Relaxed surfaces of CsPrMgS3 (Cmcm)

Miller indices refer to the conventional cell with roughly a = 4.2 Å, b = 15.2 Å, c = 11.1 Å. A slab's termination, or an adsorbate's site, needn't be the most stable one. Unless it was free, the lattice is the bulk crystal's, which may come from another functional.

A (010) slab (4 Cs, 4 Mg, 4 Pr and 12 S atoms), relaxed in r2SCAN+rVV10:
24
Lattice="4.2251 0 0 0 11.1952 0 0 0 31.9496" pbc="T T F"
Cs 0 2.799 8.537
S 2.113 0.805 10.365
S 2.113 4.793 10.365
S 0 8.396 11.419
Mg 2.113 2.799 11.717
Pr 0 5.637 12.145
Pr 0 11.156 12.145
Mg 2.113 8.396 12.72
S 0 2.799 12.991
S 2.113 6.298 13.937
S 2.113 10.495 13.937
Cs 2.113 2.799 15.854
Cs 0 8.396 16.096
S 0 0.7 18.013
S 0 4.898 18.013
S 2.113 8.396 18.958
Mg 0 2.799 19.23
Pr 2.113 0.04 19.804
Pr 2.113 5.558 19.804
Mg 0 8.396 20.233
S 2.113 2.799 20.531
S 0 6.403 21.585
S 0 10.39 21.585
Cs 2.113 8.396 23.413

A (010) slab (4 Cs, 4 Mg, 4 Pr and 12 S atoms), relaxed in r2SCAN+rVV10:
24
Lattice="4.2251 0 0 0 11.1952 0 0 0 31.1811" pbc="T T F"
Cs 0 8.396 8.62
S 0 0.499 10.006
S 0 5.099 10.006
Mg 0 2.799 10.791
S 2.113 8.396 11.195
Pr 2.113 0.02 11.877
Pr 2.113 5.578 11.877
S 2.113 2.799 12.302
Mg 0 8.396 12.586
S 0 6.291 13.712
S 0 10.502 13.712
Cs 0 2.799 15.262
Cs 2.113 8.396 15.919
S 2.113 0.693 17.469
S 2.113 4.904 17.469
Mg 2.113 2.799 18.595
S 0 8.396 18.879
Pr 0 5.618 19.305
Pr 0 11.175 19.305
S 0 2.799 19.986
Mg 2.113 8.396 20.39
S 2.113 6.096 21.175
S 2.113 10.696 21.175
Cs 2.113 2.799 22.561

A (130) slab (8 Cs, 8 Mg, 8 Pr and 24 S atoms), relaxed in r2SCAN+rVV10:
48
Lattice="9.8902 0 0 0 11.1952 0 0 0 28.5554" pbc="T T F"
Mg 6.293 2.799 8.475
Cs 0.381 2.799 8.748
S 7.192 0.689 8.834
S 7.192 4.909 8.834
S 3.919 2.799 9.032
Pr 4.659 5.629 9.686
Cs 8.624 8.396 9.688
Pr 4.659 11.164 9.686
S 1.843 6.209 9.856
S 5.024 8.396 9.948
S 1.843 10.584 9.856
Mg 2.625 8.396 10.515
Mg 3.596 2.799 11.483
Cs 7.591 2.799 12.041
S 1.217 2.799 12.222
S 4.54 0.724 12.311
S 4.54 4.874 12.311
Pr 1.723 5.618 12.64
Pr 1.723 11.175 12.64
S 8.89 6.278 13.109
S 2.268 8.396 13.063
S 8.89 10.514 13.109
Cs 5.874 8.396 13.318
Mg 9.766 8.396 13.824
Mg 0.952 2.799 14.731
Cs 4.844 2.799 15.237
S 1.828 0.681 15.446
S 1.828 4.917 15.446
S 8.45 2.799 15.493
Pr 8.995 0.02 15.915
Pr 8.995 5.578 15.915
S 6.178 6.321 16.244
S 6.178 10.472 16.244
S 9.501 8.396 16.333
Cs 3.127 8.396 16.514
Mg 7.121 8.396 17.073
Mg 8.093 2.799 18.041
S 5.694 2.799 18.607
S 8.875 0.611 18.699
S 8.875 4.987 18.699
Pr 6.059 0.031 18.869
Cs 2.093 2.799 18.867
Pr 6.059 5.567 18.869
S 6.799 8.396 19.524
S 3.526 6.286 19.721
S 3.526 10.507 19.721
Cs 0.447 8.396 19.808
Mg 4.425 8.396 20.08

A (010) slab (8 Cs, 8 Mg, 8 Pr and 24 S atoms), relaxed in r2SCAN+rVV10:
48
Lattice="8.4503 0 0 0 11.1952 0 0 0 31.9496" pbc="T T F"
Cs 0.076 2.799 8.486
Cs 6.365 8.396 8.898
S 6.38 0.65 10.337
S 6.38 4.948 10.337
S 2.076 0.694 10.397
S 2.076 4.903 10.397
Mg 2.148 2.799 11.534
Mg 6.299 2.799 11.455
S 4.256 8.396 11.468
S 8.418 8.396 11.519
Pr 0.005 5.601 12.241
Pr 4.219 5.601 12.154
Pr 0.005 11.192 12.241
Pr 4.219 11.191 12.154
Mg 2.123 8.396 12.771
S 4.252 2.799 12.881
S 8.421 2.799 12.865
Mg 6.324 8.396 12.897
S 2.143 6.317 13.99
S 6.307 6.275 14.023
S 2.143 10.476 13.99
S 6.307 10.518 14.023
Cs 2.128 2.799 15.759
Cs 6.326 2.799 15.763
Cs 0.012 8.396 16.186
Cs 4.21 8.396 16.19
S 0.031 0.677 17.927
S 0.031 4.92 17.927
S 4.195 0.719 17.96
S 4.195 4.879 17.96
Mg 0.014 2.799 19.052
S 2.086 8.396 19.068
S 6.367 8.396 19.085
Mg 4.214 2.799 19.179
Pr 6.333 0.003 19.709
Pr 6.333 5.594 19.709
Pr 2.119 0.004 19.796
Pr 2.119 5.594 19.796
S 6.37 2.799 20.43
Mg 4.19 8.396 20.416
S 2.082 2.799 20.481
Mg 0.039 8.396 20.495
S 8.408 6.247 21.613
S 4.262 6.292 21.553
S 4.262 10.501 21.553
S 8.408 10.546 21.613
Cs 8.423 2.799 23.051
Cs 6.262 8.396 23.464
